Relaxed surfaces of Ni3O4 (Cmmm)

Miller indices refer to the conventional cell with roughly a = 6.0 Å, b = 8.2 Å, c = 2.9 Å. A slab's termination, or an adsorbate's site, needn't be the most stable one. Unless it was free, the lattice is the bulk crystal's, which may come from another functional.

A (201) slab with O2H added as an adsorbate (1 H, 12 Ni and 18 O atoms, net moment 1 μB), relaxed in r2SCAN+U with the first 7 atoms held:
31
Lattice="5.809 0 0 0.0217 5.8089 0 0 0 20.5034" pbc="T T F"
O 1.277 1.275 5.737
Ni 2.886 0.109 5.946
Ni 0.117 2.888 5.947
Ni 0.031 0.034 6.032
O 4.542 1.34 5.952
O 1.354 4.54 5.951
O 4.521 4.506 6.085
O 5.751 5.734 7.839
Ni 4.421 1.529 7.97
O 5.751 3.106 7.979
Ni 1.54 4.413 7.962
Ni 4.427 4.414 7.97
O 3.122 5.743 7.97
O 3.113 3.103 8.149
O 4.357 4.354 9.853
Ni 3.016 0.128 10.013
O 4.347 1.709 10.046
Ni 0.112 3.031 10.048
Ni 3.033 3.035 10.029
O 1.704 4.348 10.018
O 1.702 1.736 10.118
O 2.939 2.959 11.907
O 2.894 0.29 12.023
Ni 1.611 1.611 12.003
Ni 1.598 4.575 12.04
Ni 4.508 1.525 12.132
O 0.312 2.967 12.128
O 0.373 0.349 12.261
H 5.592 3.135 13.473
O 4.411 1.87 14.148
O 5.11 2.959 14.402

A (201) slab with OH added as an adsorbate (1 H, 12 Ni and 17 O atoms, net moment 1 μB), relaxed in r2SCAN+U with the first 7 atoms held:
30
Lattice="5.809 0 0 0.0217 5.8089 0 0 0 20.5034" pbc="T T F"
O 1.277 1.275 5.737
Ni 2.886 0.109 5.946
Ni 0.117 2.888 5.947
Ni 0.031 0.034 6.032
O 4.542 1.34 5.952
O 1.354 4.54 5.951
O 4.521 4.506 6.085
O 5.755 5.725 7.867
Ni 4.429 1.524 7.96
O 5.75 3.101 7.974
Ni 1.537 4.398 7.965
Ni 4.43 4.406 7.978
O 3.12 5.742 8.038
O 3.119 3.092 8.117
O 4.348 4.345 9.854
Ni 3.019 0.092 9.999
O 4.358 1.666 9.999
Ni 0.147 2.973 10.031
Ni 3.051 2.987 10.013
O 1.738 4.304 10.011
O 1.766 1.64 10.114
O 2.978 0.206 11.868
O 3.007 2.91 11.863
Ni 4.626 1.489 12.034
Ni 1.676 1.571 12.042
O 0.348 2.856 12.022
Ni 1.556 4.5 12.042
O 0.379 0.286 12.192
O 1.935 1.577 13.822
H 1.252 0.987 14.171

A (201) slab with O added as an adsorbate (12 Ni and 17 O atoms, net moment 2 μB), relaxed in r2SCAN+U with the first 7 atoms held:
29
Lattice="5.809 0 0 0.0217 5.8089 0 0 0 20.5034" pbc="T T F"
O 1.277 1.275 5.737
Ni 2.886 0.109 5.946
Ni 0.117 2.888 5.947
Ni 0.031 0.034 6.032
O 4.542 1.34 5.952
O 1.354 4.54 5.951
O 4.521 4.506 6.085
O 5.747 5.731 7.864
Ni 4.416 1.527 7.97
O 5.746 3.104 7.975
Ni 1.533 4.416 7.97
Ni 4.425 4.414 7.973
O 3.118 5.743 7.977
O 3.106 3.101 8.157
O 4.36 4.351 9.855
Ni 3.013 0.118 10.022
O 4.339 1.698 10.037
Ni 0.124 3.02 10.031
Ni 3.036 3.028 10.037
O 1.722 4.343 10.037
O 1.716 1.713 10.15
O 2.952 2.937 11.927
O 2.925 0.275 12.029
Ni 1.624 1.614 12.013
O 0.297 2.91 12.046
Ni 4.552 1.562 12.065
Ni 1.563 4.535 12.069
O 0.326 0.31 12.223
O 1.576 1.206 13.747

A (201) slab with O2H added as an adsorbate (1 H, 12 Ni and 18 O atoms, net moment 1 μB), relaxed in r2SCAN+U with the first 7 atoms held:
31
Lattice="5.809 0 0 0.0217 5.8089 0 0 0 20.5034" pbc="T T F"
O 1.277 1.275 5.737
Ni 2.886 0.109 5.946
Ni 0.117 2.888 5.947
Ni 0.031 0.034 6.032
O 4.542 1.34 5.952
O 1.354 4.54 5.951
O 4.521 4.506 6.085
O 5.752 5.732 7.839
Ni 4.416 1.525 7.966
O 5.751 3.107 7.972
Ni 1.541 4.416 7.973
Ni 4.425 4.411 7.97
O 3.122 5.738 7.985
O 3.104 3.097 8.147
O 4.367 4.344 9.85
Ni 3.018 0.115 10.044
O 4.353 1.694 10.023
Ni 0.14 3.008 10.02
Ni 3.042 3.018 10.028
O 1.73 4.339 10.056
O 1.717 1.688 10.181
O 2.991 2.954 11.887
O 0.274 2.903 12.005
O 2.958 0.315 12.06
Ni 4.568 1.56 12.055
Ni 1.656 1.662 12.088
Ni 1.594 4.54 12.122
O 0.39 0.345 12.333
O 1.79 1.925 13.94
O 1.655 3.308 14.217
H 0.729 3.366 14.5

A (201) slab with O2H added as an adsorbate (1 H, 12 Ni and 18 O atoms, net moment 1 μB), relaxed in r2SCAN+U with the first 7 atoms held:
31
Lattice="5.809 0 0 0.0217 5.8089 0 0 0 20.5034" pbc="T T F"
O 1.277 1.275 5.737
Ni 2.886 0.109 5.946
Ni 0.117 2.888 5.947
Ni 0.031 0.034 6.032
O 4.542 1.34 5.952
O 1.354 4.54 5.951
O 4.521 4.506 6.085
O 5.759 5.728 7.837
Ni 4.43 1.525 7.966
O 5.755 3.103 7.978
Ni 1.543 4.398 7.963
Ni 4.434 4.404 7.976
O 3.128 5.736 8.015
O 3.117 3.091 8.136
O 4.376 4.336 9.852
Ni 3.017 0.122 10.002
O 4.342 1.677 10.024
Ni 0.138 2.989 10.048
Ni 3.044 3.012 10.023
O 1.75 4.346 10.02
O 1.717 1.701 10.146
O 2.95 0.254 11.907
O 2.987 2.953 11.879
Ni 1.522 4.569 12.036
Ni 4.573 1.548 12.129
Ni 1.681 1.614 12.087
O 0.334 2.899 12.064
O 0.368 0.338 12.268
O 1.955 1.616 13.923
O 3.346 1.742 14.186
H 3.435 2.696 14.338

A (201) slab with O2H added as an adsorbate (1 H, 12 Ni and 18 O atoms, net moment 1 μB), relaxed in r2SCAN+U with the first 7 atoms held:
31
Lattice="5.809 0 0 0.0217 5.8089 0 0 0 20.5034" pbc="T T F"
O 1.277 1.275 5.737
Ni 2.886 0.109 5.946
Ni 0.117 2.888 5.947
Ni 0.031 0.034 6.032
O 4.542 1.34 5.952
O 1.354 4.54 5.951
O 4.521 4.506 6.085
O 5.757 5.731 7.838
Ni 4.429 1.528 7.966
O 5.753 3.104 7.974
Ni 1.544 4.404 7.963
Ni 4.432 4.409 7.972
O 3.126 5.745 8.003
O 3.119 3.096 8.135
O 4.362 4.35 9.848
Ni 3.02 0.12 10.006
O 4.362 1.694 10.032
Ni 0.141 2.995 10.039
Ni 3.047 3.016 10.023
O 1.728 4.332 10.015
O 1.735 1.687 10.161
O 2.952 0.258 11.943
O 2.993 2.966 11.874
Ni 1.547 4.567 12.027
Ni 1.688 1.633 12.084
Ni 4.571 1.578 12.112
O 0.342 2.919 12.052
O 0.389 0.356 12.278
O 1.957 1.763 13.924
O 3.329 1.542 14.186
H 3.341 0.612 14.461

A (201) slab (12 Ni and 16 O atoms), relaxed in r2SCAN+U with the first 7 atoms held:
28
Lattice="5.809 0 0 0.0217 5.8089 0 0 0 20.5034" pbc="T T F"
O 1.277 1.275 5.737
Ni 2.886 0.109 5.946
Ni 0.117 2.888 5.947
Ni 0.031 0.034 6.032
O 4.542 1.34 5.952
O 1.354 4.54 5.951
O 4.521 4.506 6.085
O 5.745 5.73 7.866
Ni 4.415 1.526 7.97
O 5.747 3.102 7.976
Ni 1.534 4.419 7.97
Ni 4.423 4.414 7.971
O 3.118 5.743 7.973
O 3.104 3.101 8.154
O 4.354 4.348 9.852
Ni 3.021 0.115 10.038
O 4.343 1.704 10.032
Ni 0.116 3.029 10.037
Ni 3.037 3.033 10.036
O 1.713 4.344 10.033
O 1.716 1.715 10.145
O 2.943 2.939 11.923
Ni 1.603 1.6 11.982
O 2.908 0.293 12.058
Ni 4.553 1.531 12.062
O 0.297 2.909 12.054
Ni 1.549 4.548 12.057
O 0.357 0.359 12.283

A (201) slab with H added as an adsorbate (1 H, 12 Ni and 16 O atoms, net moment 1 μB), relaxed in r2SCAN+U with the first 7 atoms held:
29
Lattice="5.809 0 0 0.0217 5.8089 0 0 0 20.5034" pbc="T T F"
O 1.277 1.275 5.737
Ni 2.886 0.109 5.946
Ni 0.117 2.888 5.947
Ni 0.031 0.034 6.032
O 4.542 1.34 5.952
O 1.354 4.54 5.951
O 4.521 4.506 6.085
O 5.752 5.733 7.838
Ni 4.421 1.523 7.97
O 5.752 3.106 7.977
Ni 1.538 4.419 7.971
Ni 4.433 4.418 7.972
O 3.126 5.741 7.977
O 3.109 3.101 8.177
O 4.388 4.37 9.854
Ni 2.987 0.135 10.043
O 4.348 1.703 10.033
Ni 0.148 2.986 10.036
Ni 3.064 3.051 10.025
O 1.72 4.343 10.038
O 1.755 1.75 10.146
Ni 4.556 1.392 12.044
O 3.066 3.034 11.958
Ni 1.398 4.546 12.048
O 2.866 0.223 12.095
Ni 1.545 1.537 12.094
O 0.248 2.867 12.092
H 3.676 3.698 12.33
O 0.273 0.275 12.426

A (201) slab with H added as an adsorbate (1 H, 12 Ni and 16 O atoms, net moment 1 μB), relaxed in r2SCAN+U with the first 7 atoms held:
29
Lattice="5.809 0 0 0.0217 5.8089 0 0 0 20.5034" pbc="T T F"
O 1.277 1.275 5.737
Ni 2.886 0.109 5.946
Ni 0.117 2.888 5.947
Ni 0.031 0.034 6.032
O 4.542 1.34 5.952
O 1.354 4.54 5.951
O 4.521 4.506 6.085
O 5.749 5.731 7.864
Ni 4.416 1.526 7.97
O 5.747 3.106 7.978
Ni 1.537 4.417 7.97
Ni 4.424 4.416 7.977
O 3.118 5.742 7.976
O 3.105 3.101 8.165
O 4.366 4.362 9.862
Ni 2.975 0.142 10.02
O 4.354 1.701 10.041
Ni 0.129 3.029 10.011
O 1.697 1.74 10.134
Ni 3.04 3.024 10.053
O 1.721 4.334 10.054
Ni 4.635 1.308 11.988
O 2.999 2.933 11.95
O 2.976 0.258 12.094
Ni 1.681 1.582 12.124
O 0.254 3.023 12.131
Ni 1.682 4.568 12.063
O 0.417 0.288 12.395
H 5.408 3.429 12.715

A (201) slab (12 Ni and 16 O atoms), relaxed in r2SCAN+U with the first 7 atoms held:
28
Lattice="5.809 0 0 0.0217 5.8089 0 0 0 20.5034" pbc="T T F"
O 1.277 1.275 5.737
Ni 2.886 0.109 5.946
Ni 0.117 2.888 5.947
Ni 0.031 0.034 6.032
O 4.542 1.34 5.952
O 1.354 4.54 5.951
O 4.521 4.506 6.085
O 5.751 5.733 7.839
Ni 4.418 1.529 7.966
O 5.752 3.104 7.976
Ni 1.542 4.415 7.966
Ni 4.427 4.414 7.969
O 3.123 5.744 7.975
O 3.11 3.101 8.155
O 4.361 4.349 9.851
Ni 3.032 0.112 10.038
O 4.349 1.706 10.029
Ni 0.12 3.035 10.039
Ni 3.044 3.036 10.036
O 1.72 4.346 10.029
O 1.721 1.717 10.168
O 2.952 2.944 11.92
Ni 1.612 1.608 11.975
O 2.912 0.302 12.051
Ni 4.566 1.528 12.059
O 0.311 2.913 12.053
Ni 1.544 4.563 12.058
O 0.368 0.369 12.281

A (201) slab with CO added as an adsorbate (1 C, 12 Ni and 17 O atoms, net moment 2 μB), relaxed in r2SCAN with the first 14 atoms held:
30
Lattice="5.7723 0 0 0.0638 5.7719 0 0 0 20.4764" pbc="T T F"
O 1.313 1.302 5.674
Ni 0.06 0.035 5.98
Ni 2.871 0.201 5.989
O 4.54 1.358 5.98
Ni 0.159 2.865 5.973
O 1.442 4.502 6.07
O 4.564 4.484 6.107
Ni 4.45 1.508 7.966
O 5.744 3.077 7.981
Ni 1.545 4.42 7.982
Ni 4.446 4.401 7.982
O 3.151 5.74 8.008
O 5.78 5.672 7.991
O 3.09 3.113 8.104
O 1.7 4.333 9.921
O 4.334 4.32 9.877
Ni 2.961 0.134 10.036
Ni 0.126 2.999 10.006
Ni 3.001 3.014 9.99
O 1.67 1.714 10.063
O 4.306 1.687 10.073
O 2.901 2.955 11.908
Ni 1.559 1.655 12.041
O 0.29 2.991 12.01
O 2.773 0.28 12.051
Ni 4.402 1.703 12.098
Ni 1.58 4.509 12.07
O 0.159 0.459 12.706
C 0.615 5.235 13.483
O 0.346 4.903 14.582

A (201) slab with H added as an adsorbate (1 H, 12 Ni and 16 O atoms, net moment 2.7 μB), relaxed in RPBE with the first 14 atoms held:
29
Lattice="5.879 0 0 0.1347 5.8775 0 0 0 20.6472" pbc="T T F"
O 5.876 5.81 5.645
Ni 4.632 1.513 5.988
Ni 4.619 4.491 5.983
Ni 1.567 4.76 6.023
O 3.304 5.852 6.035
O 3.321 3.111 6.117
O 0.08 3.173 6.063
Ni 3.123 0.113 8.034
Ni 0.2 3.091 8.029
Ni 3.152 3.062 8.038
O 1.836 4.433 8.042
O 4.507 4.371 8.034
O 4.471 1.704 8.065
O 1.769 1.756 8.178
O 3.042 2.976 9.971
O 2.996 0.285 10.111
Ni 1.678 1.644 10.095
Ni 4.64 1.622 10.141
O 0.356 3 10.099
Ni 1.735 4.597 10.149
O 0.315 0.33 10.158
O 1.581 1.548 12.041
Ni 0.241 0.224 12.22
Ni 3.161 0.239 12.173
O 4.79 1.547 12.197
Ni 0.306 3.142 12.176
O 1.663 4.747 12.187
O 4.885 4.763 12.667
H 4.816 4.699 13.636

A (201) slab (18 Ni and 24 O atoms, net moment 4 μB), relaxed in r2SCAN+rVV10+U:
42
Lattice="5.7886 0 0 0.019 5.7886 0 0 0 24.5661" pbc="T T F"
O 5.715 5.74 6.92
Ni 4.57 1.538 7.214
O 5.764 3.18 7.215
Ni 4.453 4.483 7.24
Ni 1.485 4.552 7.221
O 3.12 0.032 7.366
O 3.112 3.144 7.369
Ni 3.057 0.124 9.245
O 4.36 1.724 9.232
Ni 3.033 3.03 9.231
Ni 0.137 3.059 9.216
O 1.719 4.348 9.245
O 4.293 4.368 9.263
O 1.739 1.653 9.369
O 2.955 2.912 11.119
O 2.96 0.274 11.192
Ni 1.646 1.595 11.249
Ni 4.55 1.614 11.261
O 0.347 2.911 11.265
Ni 1.658 4.484 11.274
O 0.329 0.267 11.438
O 1.594 1.528 13.128
Ni 0.262 0.215 13.317
Ni 3.161 0.212 13.293
O 4.738 1.519 13.301
Ni 0.252 3.1 13.305
O 1.597 4.685 13.374
O 4.748 4.699 13.447
O 0.203 0.123 15.197
O 3.297 0.151 15.322
Ni 4.591 1.728 15.35
O 0.142 3.29 15.334
O 3.287 3.366 15.303
Ni 1.747 4.587 15.322
Ni 4.629 4.622 15.335
O 1.839 4.524 17.2
O 4.515 4.542 17.198
Ni 3.094 0.386 17.345
Ni 3.172 3.206 17.327
O 4.47 1.891 17.351
Ni 0.327 3.08 17.352
O 1.911 1.948 17.646

A (201) slab (30 Ni and 40 O atoms, net moment 4 μB), relaxed in r2SCAN+rVV10+U with the first 28 atoms held:
70
Lattice="5.7886 0 0 0.019 5.7886 0 0 0 32.7592" pbc="T T F"
O 1.559 1.554 13.135
Ni 0.234 0.233 13.307
Ni 3.129 0.233 13.307
O 4.71 1.551 13.307
Ni 0.244 3.128 13.307
O 1.566 4.705 13.307
O 4.717 4.702 13.48
O 0.166 0.165 15.183
O 3.317 0.162 15.355
Ni 4.639 1.739 15.355
O 0.173 3.316 15.355
Ni 1.754 4.633 15.355
Ni 4.649 4.633 15.355
O 3.324 3.313 15.528
O 4.58 4.565 17.231
Ni 3.246 0.35 17.404
O 4.568 1.927 17.404
Ni 0.361 3.245 17.404
Ni 3.255 3.245 17.404
O 1.942 4.562 17.404
O 1.93 1.924 17.576
O 3.187 3.176 19.28
O 3.175 0.538 19.452
Ni 1.862 1.856 19.452
Ni 4.756 1.856 19.452
O 0.549 3.173 19.452
Ni 1.871 4.75 19.452
O 0.537 0.535 19.624
O 5.697 5.752 6.916
Ni 4.556 1.55 7.215
O 5.744 3.198 7.212
Ni 4.429 4.498 7.235
Ni 1.469 4.562 7.217
O 3.1 0.043 7.337
O 3.087 3.163 7.36
Ni 3.032 0.147 9.241
O 4.332 1.743 9.226
Ni 0.111 3.081 9.219
Ni 3.007 3.052 9.228
O 1.697 4.372 9.235
O 4.279 4.379 9.253
O 1.701 1.686 9.374
O 2.928 2.94 11.114
O 2.934 0.309 11.207
Ni 1.618 1.626 11.251
Ni 4.519 1.644 11.264
O 0.314 2.94 11.264
Ni 1.626 4.52 11.268
O 0.291 0.303 11.434
O 1.793 1.799 21.325
Ni 0.465 0.477 21.509
Ni 3.359 0.478 21.491
O 4.944 1.785 21.495
Ni 0.456 3.365 21.495
O 1.796 4.945 21.553
O 4.955 4.959 21.645
O 0.405 0.394 23.385
O 3.507 0.407 23.524
Ni 4.803 1.988 23.54
O 0.358 3.552 23.533
O 3.511 3.613 23.506
Ni 1.959 4.846 23.518
Ni 4.842 4.881 23.532
O 2.062 4.778 25.422
O 4.731 4.801 25.399
Ni 3.318 0.635 25.542
O 4.687 2.145 25.547
Ni 0.55 3.327 25.544
Ni 3.391 3.463 25.524
O 2.133 2.199 25.843
